Relaxed structures from a DFT study of these cases:
- F in place of one Ru atom in the top plane of the Ru(10-10) surface
- F in place of one Ru atom 0.7 Å below the Ru(10-10) surface
- F in place of one Ru atom 3.0 Å below the Ru(10-10) surface
- F in place of one Ru atom 4.6 Å below the Ru(10-10) surface

They can include metastable forms, forms that only their symmetry keeps from distorting, and reference structures, such as a clean host or a free molecule. Many lattices were held, and may come from another functional. Learned potentials proposed many of the starting structures, and made any amorphous part.

A slab (1 F and 59 Ru atoms), relaxed in rev-vdW-DF2 with the first 18 atoms held:
60
Lattice="8.127 0 0 0 8.5463 0 0 0 23.7" pbc="T T F"
Ru 1.355 1.068 5.5
Ru 4.064 1.068 5.5
Ru 6.772 1.068 5.5
Ru 1.355 5.341 5.5
Ru 4.064 5.341 5.5
Ru 6.772 5.341 5.5
Ru 0 3.205 6.282
Ru 2.709 3.205 6.282
Ru 5.418 3.205 6.282
Ru 0 7.478 6.282
Ru 2.709 7.478 6.282
Ru 5.418 7.478 6.282
Ru 0 1.068 7.846
Ru 2.709 1.068 7.846
Ru 5.418 1.068 7.846
Ru 0 5.341 7.846
Ru 2.709 5.341 7.846
Ru 5.418 5.341 7.846
Ru 1.354 3.204 8.597
Ru 4.063 3.204 8.597
Ru 6.774 3.204 8.596
Ru 1.355 7.478 8.599
Ru 4.062 7.478 8.598
Ru 6.775 7.479 8.593
Ru 1.357 1.063 10.183
Ru 4.063 1.072 10.179
Ru 6.775 1.072 10.178
Ru 1.356 5.346 10.183
Ru 4.067 5.338 10.178
Ru 6.774 5.335 10.176
Ru 2.71 3.204 10.953
Ru 5.42 3.203 10.952
Ru 8.125 3.204 10.957
Ru 2.724 7.481 10.957
Ru 5.423 7.482 10.956
Ru 8.118 7.482 10.966
Ru 2.719 1.065 12.538
Ru 8.118 1.066 12.547
Ru 2.72 5.342 12.532
Ru 5.419 5.348 12.534
Ru 8.124 5.349 12.537
Ru 5.426 1.068 12.553
Ru 1.357 3.213 13.29
Ru 4.067 3.212 13.312
Ru 6.774 3.189 13.335
Ru 1.352 7.481 13.304
Ru 4.089 7.479 13.302
Ru 6.765 7.47 13.29
Ru 1.364 1.118 14.849
Ru 4.08 1.08 14.827
Ru 1.344 5.328 14.848
Ru 6.74 5.331 14.818
Ru 4.088 5.357 14.831
Ru 6.717 1.049 14.857
Ru 5.412 3.241 15.539
Ru 2.665 7.463 15.494
Ru 0.017 3.207 15.552
Ru 2.712 3.2 15.554
Ru 0.093 7.454 15.571
F 6.83 8.434 16.701

A slab (1 F and 59 Ru atoms), relaxed in rev-vdW-DF2 with the first 18 atoms held:
60
Lattice="8.127 0 0 0 8.5463 0 0 0 23.7" pbc="T T F"
Ru 1.355 1.068 5.5
Ru 4.064 1.068 5.5
Ru 6.772 1.068 5.5
Ru 1.355 5.341 5.5
Ru 4.064 5.341 5.5
Ru 6.772 5.341 5.5
Ru 0 3.205 6.282
Ru 2.709 3.205 6.282
Ru 5.418 3.205 6.282
Ru 0 7.478 6.282
Ru 2.709 7.478 6.282
Ru 5.418 7.478 6.282
Ru 0 1.068 7.846
Ru 2.709 1.068 7.846
Ru 5.418 1.068 7.846
Ru 0 5.341 7.846
Ru 2.709 5.341 7.846
Ru 5.418 5.341 7.846
Ru 1.355 3.206 8.592
Ru 4.064 3.202 8.6
Ru 6.771 3.205 8.598
Ru 1.355 7.478 8.592
Ru 4.064 7.481 8.6
Ru 6.771 7.478 8.599
Ru 1.357 1.068 10.175
Ru 4.055 1.068 10.204
Ru 6.791 1.069 10.186
Ru 1.355 5.342 10.178
Ru 4.062 5.342 10.183
Ru 6.774 5.341 10.185
Ru 0.006 3.205 10.944
Ru 2.705 3.207 10.948
Ru 5.417 3.205 10.949
Ru 0.006 7.478 10.946
Ru 2.706 7.476 10.949
Ru 5.418 7.478 10.95
Ru 2.707 1.068 12.53
Ru 5.405 1.07 12.549
Ru 8.125 1.069 12.533
Ru 0.014 5.343 12.545
Ru 2.696 5.342 12.55
Ru 5.412 5.343 12.537
Ru 1.343 3.172 13.338
Ru 4.058 3.219 13.301
Ru 6.779 3.22 13.292
Ru 1.344 7.514 13.339
Ru 4.06 7.466 13.304
Ru 6.78 7.464 13.292
Ru 4.096 1.065 14.811
Ru 6.765 1.069 14.825
Ru 1.373 5.34 14.841
Ru 4.039 5.343 14.876
Ru 6.791 5.345 14.875
Ru 2.694 3.184 15.51
Ru 5.444 3.233 15.54
Ru 8.093 3.21 15.5
Ru 2.702 7.488 15.519
Ru 5.441 7.465 15.545
Ru 8.103 7.486 15.499
F 2.747 1.218 16.52

A slab (1 F and 59 Ru atoms), relaxed in rev-vdW-DF2 with the first 18 atoms held:
60
Lattice="8.127 0 0 0 8.5463 0 0 0 23.7" pbc="T T F"
Ru 1.355 1.068 5.5
Ru 4.064 1.068 5.5
Ru 6.772 1.068 5.5
Ru 1.355 5.341 5.5
Ru 4.064 5.341 5.5
Ru 6.772 5.341 5.5
Ru 0 3.205 6.282
Ru 2.709 3.205 6.282
Ru 5.418 3.205 6.282
Ru 0 7.478 6.282
Ru 2.709 7.478 6.282
Ru 5.418 7.478 6.282
Ru 0 1.068 7.846
Ru 2.709 1.068 7.846
Ru 5.418 1.068 7.846
Ru 0 5.341 7.846
Ru 2.709 5.341 7.846
Ru 5.418 5.341 7.846
Ru 1.355 3.205 8.593
Ru 4.064 3.202 8.6
Ru 6.771 3.205 8.599
Ru 1.355 7.478 8.592
Ru 4.064 7.48 8.6
Ru 6.771 7.478 8.599
Ru 1.357 1.068 10.175
Ru 4.055 1.069 10.204
Ru 6.791 1.068 10.187
Ru 1.355 5.342 10.179
Ru 4.062 5.342 10.182
Ru 6.774 5.342 10.186
Ru 0.006 3.205 10.946
Ru 2.705 3.207 10.949
Ru 5.417 3.205 10.949
Ru 0.006 7.478 10.946
Ru 2.706 7.476 10.949
Ru 5.417 7.478 10.95
Ru 2.708 1.068 12.53
Ru 5.405 1.068 12.548
Ru 8.125 1.069 12.533
Ru 0.015 5.342 12.547
Ru 2.695 5.342 12.55
Ru 5.411 5.342 12.536
Ru 1.344 3.171 13.338
Ru 4.058 3.219 13.302
Ru 6.779 3.219 13.29
Ru 1.343 7.513 13.34
Ru 4.059 7.464 13.304
Ru 6.78 7.464 13.291
Ru 4.104 1.067 14.81
Ru 6.767 1.068 14.826
Ru 1.377 5.34 14.842
Ru 4.038 5.341 14.878
Ru 6.792 5.343 14.874
Ru 2.695 3.179 15.513
Ru 5.443 3.229 15.541
Ru 8.094 3.209 15.498
Ru 2.699 7.496 15.517
Ru 5.441 7.458 15.544
Ru 8.099 7.479 15.499
F 2.718 1.137 16.495

A slab (1 F and 59 Ru atoms), relaxed in rev-vdW-DF2 with the first 18 atoms held:
60
Lattice="8.127 0 0 0 8.5463 0 0 0 23.7" pbc="T T F"
Ru 1.355 1.068 5.5
Ru 4.064 1.068 5.5
Ru 6.772 1.068 5.5
Ru 1.355 5.341 5.5
Ru 4.064 5.341 5.5
Ru 6.772 5.341 5.5
Ru 0 3.205 6.282
Ru 2.709 3.205 6.282
Ru 5.418 3.205 6.282
Ru 0 7.478 6.282
Ru 2.709 7.478 6.282
Ru 5.418 7.478 6.282
Ru 0 1.068 7.846
Ru 2.709 1.068 7.846
Ru 5.418 1.068 7.846
Ru 0 5.341 7.846
Ru 2.709 5.341 7.846
Ru 5.418 5.341 7.846
Ru 1.355 3.206 8.593
Ru 4.064 3.203 8.603
Ru 6.772 3.203 8.602
Ru 1.354 7.478 8.591
Ru 4.064 7.48 8.601
Ru 6.772 7.48 8.601
Ru 1.354 1.07 10.175
Ru 4.05 1.068 10.202
Ru 6.785 1.069 10.202
Ru 1.354 5.344 10.178
Ru 4.06 5.343 10.184
Ru 6.776 5.343 10.184
Ru 5.418 3.207 10.932
Ru 0.005 7.478 10.949
Ru 2.704 7.477 10.949
Ru 5.418 7.475 10.946
Ru 0.006 3.208 10.954
Ru 2.703 3.208 10.954
Ru 0.003 1.075 12.537
Ru 2.707 1.075 12.537
Ru 5.419 1.074 12.536
Ru 5.419 5.34 12.534
Ru 0.015 5.34 12.551
Ru 2.696 5.34 12.551
Ru 1.356 3.181 13.344
Ru 4.061 3.219 13.299
Ru 6.777 3.219 13.299
Ru 1.356 7.529 13.338
Ru 4.061 7.464 13.296
Ru 6.776 7.464 13.296
Ru 4.075 1.07 14.83
Ru 6.762 1.071 14.83
Ru 1.355 5.363 14.82
Ru 4.046 5.322 14.877
Ru 6.791 5.322 14.877
Ru 5.419 3.201 15.545
Ru 2.733 7.477 15.498
Ru 5.419 7.488 15.539
Ru 8.104 7.477 15.498
Ru 2.728 3.199 15.553
Ru 8.109 3.199 15.552
F 1.355 2.722 17.081

A slab (1 F and 59 Ru atoms), relaxed in rev-vdW-DF2 with the first 18 atoms held:
60
Lattice="8.127 0 0 0 8.5463 0 0 0 23.7" pbc="T T F"
Ru 1.355 1.068 5.5
Ru 4.064 1.068 5.5
Ru 6.772 1.068 5.5
Ru 1.355 5.341 5.5
Ru 4.064 5.341 5.5
Ru 6.772 5.341 5.5
Ru 0 3.205 6.282
Ru 2.709 3.205 6.282
Ru 5.418 3.205 6.282
Ru 0 7.478 6.282
Ru 2.709 7.478 6.282
Ru 5.418 7.478 6.282
Ru 0 1.068 7.846
Ru 2.709 1.068 7.846
Ru 5.418 1.068 7.846
Ru 0 5.341 7.846
Ru 2.709 5.341 7.846
Ru 5.418 5.341 7.846
Ru 1.358 3.207 8.585
Ru 4.063 3.216 8.6
Ru 6.769 3.207 8.585
Ru 1.36 7.474 8.588
Ru 4.063 7.468 8.599
Ru 6.767 7.474 8.588
Ru 1.391 1.062 10.128
Ru 6.736 1.063 10.128
Ru 4.063 1.071 10.177
Ru 1.347 5.336 10.184
Ru 4.063 5.344 10.183
Ru 6.78 5.336 10.184
Ru 0 3.222 10.977
Ru 2.708 3.214 10.964
Ru 5.419 3.214 10.963
Ru 0 7.446 10.955
Ru 2.706 7.479 10.962
Ru 5.421 7.479 10.962
F 0.005 1.25 11.976
Ru 0 5.356 12.543
Ru 2.704 5.352 12.543
Ru 5.423 5.352 12.543
Ru 2.753 1.073 12.556
Ru 5.374 1.073 12.556
Ru 1.355 3.24 13.316
Ru 4.063 3.223 13.322
Ru 6.772 3.24 13.316
Ru 1.342 7.481 13.296
Ru 4.064 7.474 13.321
Ru 6.785 7.482 13.295
Ru 1.366 5.356 14.849
Ru 6.761 5.356 14.849
Ru 1.339 1.075 14.857
Ru 4.064 1.075 14.854
Ru 6.789 1.075 14.856
Ru 4.064 5.352 14.876
Ru 0 3.228 15.521
Ru 0 7.471 15.516
Ru 2.697 3.201 15.553
Ru 5.43 3.2 15.553
Ru 2.696 7.503 15.553
Ru 5.431 7.503 15.553

A slab (1 F and 59 Ru atoms), relaxed in rev-vdW-DF2 with the first 18 atoms held:
60
Lattice="8.127 0 0 0 8.5463 0 0 0 23.7" pbc="T T F"
Ru 1.355 1.068 5.5
Ru 4.064 1.068 5.5
Ru 6.772 1.068 5.5
Ru 1.355 5.341 5.5
Ru 4.064 5.341 5.5
Ru 6.772 5.341 5.5
Ru 0 3.205 6.282
Ru 2.709 3.205 6.282
Ru 5.418 3.205 6.282
Ru 0 7.478 6.282
Ru 2.709 7.478 6.282
Ru 5.418 7.478 6.282
Ru 0 1.068 7.846
Ru 2.709 1.068 7.846
Ru 5.418 1.068 7.846
Ru 0 5.341 7.846
Ru 2.709 5.341 7.846
Ru 5.418 5.341 7.846
Ru 1.36 3.21 8.582
Ru 4.063 3.212 8.599
Ru 6.771 3.208 8.59
Ru 1.36 7.473 8.582
Ru 4.063 7.471 8.599
Ru 6.771 7.475 8.59
Ru 1.338 1.069 10.115
Ru 6.734 1.068 10.148
Ru 4.062 1.069 10.177
Ru 1.351 5.342 10.182
Ru 4.06 5.341 10.182
Ru 6.78 5.341 10.189
Ru 2.698 3.204 10.963
Ru 5.416 3.206 10.96
Ru 8.106 3.227 10.964
Ru 2.698 7.479 10.963
Ru 5.416 7.478 10.96
Ru 8.107 7.455 10.963
F 0.56 1.08 12.172
Ru 5.403 1.067 12.544
Ru 0.004 5.342 12.54
Ru 2.714 5.342 12.542
Ru 5.428 5.342 12.542
Ru 2.766 1.068 12.587
Ru 1.354 3.239 13.333
Ru 4.079 3.216 13.322
Ru 6.789 3.218 13.29
Ru 1.354 7.447 13.331
Ru 4.079 7.468 13.322
Ru 6.792 7.467 13.289
Ru 6.811 1.067 14.834
Ru 1.373 5.343 14.846
Ru 6.765 5.342 14.847
Ru 1.373 1.067 14.938
Ru 4.077 1.069 14.857
Ru 4.076 5.343 14.875
Ru 0.001 3.223 15.526
Ru 0.001 7.46 15.528
Ru 2.714 3.198 15.563
Ru 5.44 3.185 15.55
Ru 2.715 7.486 15.565
Ru 5.439 7.496 15.552

A slab (1 F and 59 Ru atoms), relaxed in rev-vdW-DF2 with the first 18 atoms held:
60
Lattice="8.127 0 0 0 8.5463 0 0 0 23.7" pbc="T T F"
Ru 1.355 1.068 5.5
Ru 4.064 1.068 5.5
Ru 6.772 1.068 5.5
Ru 1.355 5.341 5.5
Ru 4.064 5.341 5.5
Ru 6.772 5.341 5.5
Ru 0 3.205 6.282
Ru 2.709 3.205 6.282
Ru 5.418 3.205 6.282
Ru 0 7.478 6.282
Ru 2.709 7.478 6.282
Ru 5.418 7.478 6.282
Ru 0 1.068 7.846
Ru 2.709 1.068 7.846
Ru 5.418 1.068 7.846
Ru 0 5.341 7.846
Ru 2.709 5.341 7.846
Ru 5.418 5.341 7.846
Ru 1.363 7.478 8.538
Ru 1.354 3.204 8.604
Ru 4.065 3.206 8.592
Ru 6.772 3.205 8.6
Ru 4.072 7.478 8.597
Ru 6.776 7.478 8.594
Ru 1.337 1.102 10.167
Ru 4.07 1.08 10.17
Ru 6.782 1.091 10.185
Ru 1.339 5.309 10.166
Ru 4.069 5.331 10.17
Ru 6.783 5.323 10.185
Ru 2.785 7.479 10.917
Ru 5.395 7.479 10.942
Ru 2.703 3.206 10.953
Ru 5.421 3.207 10.956
Ru 8.116 3.207 10.955
F 0.583 7.495 11.194
Ru 2.689 1.075 12.529
Ru 5.413 1.076 12.534
Ru 8.099 1.107 12.541
Ru 2.689 5.337 12.529
Ru 5.414 5.339 12.533
Ru 8.1 5.308 12.54
Ru 1.346 3.207 13.309
Ru 4.052 3.206 13.305
Ru 6.768 3.207 13.311
Ru 1.345 7.48 13.337
Ru 4.062 7.479 13.303
Ru 6.729 7.48 13.317
Ru 1.346 1.082 14.867
Ru 4.055 1.084 14.855
Ru 6.767 1.076 14.867
Ru 1.346 5.331 14.867
Ru 4.054 5.331 14.855
Ru 6.767 5.339 14.867
Ru 2.665 7.48 15.51
Ru 5.423 7.48 15.51
Ru 8.114 7.48 15.533
Ru 2.703 3.206 15.557
Ru 5.41 3.207 15.557
Ru 8.12 3.207 15.553
